Relaxed structures: Fm-3m Pt(110) on P4mm BaTiO3(100)

3 cells of Pt(110) on 2 of BaTiO3(100), with [001] along [010]; the film is strained by +1.0% and −3.3% in the plane and +1.7% along its normal. The learned potential PET-MAD placed the film on the substrate, for up to three pairs of terminations. DFT then relaxed up to 6 Å on each side of the interface, with the rest of the substrate held and the rest of the film rigid, and the same atoms of each slab alone.

The interface (Ba10O30Pt27Ti10), relaxed in r2SCAN+rVV10:
77
Lattice="3.9762 0 0 0 8.0758 0 0 0 44.8" pbc="T T F"
Ba 0.01 0.02 7.001
O 1.981 1.968 6.956
Ba 0.01 4.058 7.001
O 1.981 6.006 6.956
Ti 2.004 2.074 8.849
Ti 2.004 6.112 8.849
O 3.968 1.98 8.867
O 1.986 3.969 8.859
O 3.968 6.018 8.867
O 1.986 8.007 8.859
Ba 0.004 0.014 10.907
O 1.986 1.972 10.896
Ba 0.004 4.052 10.907
O 1.986 6.01 10.896
O 0 1.974 12.867
Ti 1.988 2.087 12.867
O 1.988 3.953 12.867
O 0 6.012 12.867
Ti 1.988 6.125 12.867
O 1.988 7.991 12.867
Ba 0 0.013 14.855
O 1.988 1.974 14.855
Ba 0 4.051 14.855
O 1.988 6.012 14.855
O 0 1.974 16.843
Ti 1.988 2.087 16.843
O 1.988 3.953 16.843
O 0 6.012 16.843
Ti 1.988 6.125 16.843
O 1.988 7.991 16.843
Ba 0 0.013 18.831
O 1.988 1.974 18.831
Ba 0 4.051 18.831
O 1.988 6.012 18.831
O 0.03 1.959 20.82
Ti 1.943 2.081 20.811
O 1.997 3.936 20.812
O 0.028 6.026 20.815
Ti 1.949 6.149 20.813
O 2 7.992 20.81
O 1.995 1.934 22.813
Ba 3.97 4.052 22.763
O 1.995 6.038 22.803
Ba 3.971 0.016 22.861
O 1.988 3.954 24.608
O 0.001 2.053 24.743
O 0.001 5.864 24.728
Ti 1.989 2.208 24.753
Ti 1.989 6.113 24.762
O 1.988 7.907 24.81
Pt 3.975 5.35 26.749
Pt 3.975 2.554 26.768
Pt 3.975 7.995 26.937
Pt 1.987 3.954 28.005
Pt 1.987 1.25 28.132
Pt 1.987 6.645 28.134
Pt 3.975 5.279 29.449
Pt 3.975 2.604 29.452
Pt 3.975 7.979 29.636
Pt 1.987 1.265 30.948
Pt 1.987 3.94 30.875
Pt 1.987 6.612 30.949
Pt 3.975 2.595 32.321
Pt 3.975 5.287 32.321
Pt 3.975 7.979 32.321
Pt 1.986 1.247 33.709
Pt 1.986 3.939 33.709
Pt 1.986 6.631 33.709
Pt 3.975 2.592 35.114
Pt 3.975 5.284 35.114
Pt 3.975 7.976 35.114
Pt 1.99 1.242 36.622
Pt 1.99 3.934 36.622
Pt 1.99 6.625 36.622
Pt 0.003 2.586 37.826
Pt 0.003 5.278 37.826
Pt 0.003 7.97 37.826

The strained slab of Fm-3m Pt(110) alone (Pt27), relaxed in r2SCAN+rVV10:
27
Lattice="3.9762 0 0 0 8.0758 0 0 0 25.6" pbc="T T F"
Pt 0.005 2.595 7.33
Pt 0.005 5.288 7.33
Pt 0.005 7.979 7.33
Pt 1.992 1.25 8.527
Pt 1.992 3.942 8.525
Pt 1.992 6.634 8.526
Pt 0.003 2.598 10.039
Pt 0.003 5.289 10.039
Pt 0.003 7.981 10.039
Pt 1.99 1.252 11.411
Pt 1.99 3.945 11.41
Pt 1.99 6.636 11.411
Pt 0.002 2.6 12.807
Pt 0.002 5.292 12.807
Pt 0.002 7.984 12.807
Pt 1.99 1.252 14.195
Pt 1.99 3.944 14.195
Pt 1.99 6.636 14.195
Pt 0.002 2.596 15.6
Pt 0.002 5.288 15.6
Pt 0.002 7.98 15.6
Pt 1.993 1.246 17.107
Pt 1.993 3.938 17.107
Pt 1.993 6.63 17.107
Pt 0.006 2.591 18.312
Pt 0.006 5.283 18.312
Pt 0.006 7.975 18.312

The interface (Ba10O30Pt27Ti10), relaxed in r2SCAN+rVV10:
77
Lattice="3.9762 0 0 0 8.0758 0 0 0 44.8" pbc="T T F"
O 0.096 1.929 6.815
O 2.035 3.887 6.837
O 0.096 5.967 6.815
O 2.035 7.925 6.837
Ti 1.912 2.096 6.948
Ti 1.912 6.134 6.948
Ba 3.957 0.009 8.748
Ba 3.957 4.047 8.748
O 2.011 1.966 8.828
O 2.011 6.004 8.828
O 0.048 1.962 10.815
Ti 1.919 2.101 10.833
O 2.007 3.935 10.818
O 0.048 6 10.815
Ti 1.919 6.139 10.833
O 2.007 7.973 10.818
Ba 0 0.013 12.801
O 1.988 1.974 12.801
Ba 0 4.051 12.801
O 1.988 6.012 12.801
O 0 1.974 14.789
Ti 1.988 2.087 14.789
O 1.988 3.953 14.789
O 0 6.012 14.789
Ti 1.988 6.125 14.789
O 1.988 7.991 14.789
Ba 0 0.013 16.777
O 1.988 1.974 16.777
Ba 0 4.051 16.777
O 1.988 6.012 16.777
O 0 1.974 18.765
Ti 1.988 2.087 18.765
O 1.988 3.953 18.765
O 0 6.012 18.765
Ti 1.988 6.125 18.765
O 1.988 7.991 18.765
Ba 0.002 0.008 20.749
O 1.987 1.96 20.746
Ba 0.002 4.05 20.732
O 1.985 6.028 20.754
O 3.971 1.962 22.737
Ti 1.994 2.081 22.742
O 1.986 3.955 22.673
O 3.963 6.031 22.736
Ti 2.008 6.114 22.754
O 1.985 7.997 22.79
Ba 0.001 4.033 24.598
Ba 0.003 0.009 24.715
O 1.986 2.085 24.709
O 1.984 5.919 24.704
Pt 1.988 2.589 26.813
Pt 1.987 5.433 26.817
Pt 1.988 8.049 27.184
Pt 3.975 4.012 28.065
Pt 3.976 1.329 28.265
Pt 3.976 6.697 28.264
Pt 1.987 2.686 29.534
Pt 1.987 5.348 29.535
Pt 1.987 8.055 29.831
Pt 3.975 4.019 30.994
Pt 3.975 1.36 31.085
Pt 3.975 6.679 31.085
Pt 1.987 2.674 32.461
Pt 1.987 5.366 32.461
Pt 1.987 8.058 32.461
Pt 3.975 1.326 33.849
Pt 3.975 4.018 33.849
Pt 3.975 6.71 33.849
Pt 1.987 2.671 35.254
Pt 1.987 5.363 35.254
Pt 1.987 8.055 35.254
Pt 0.002 1.321 36.761
Pt 0.002 4.013 36.761
Pt 0.002 6.705 36.761
Pt 1.991 2.665 37.965
Pt 1.991 5.357 37.965
Pt 1.991 8.049 37.965
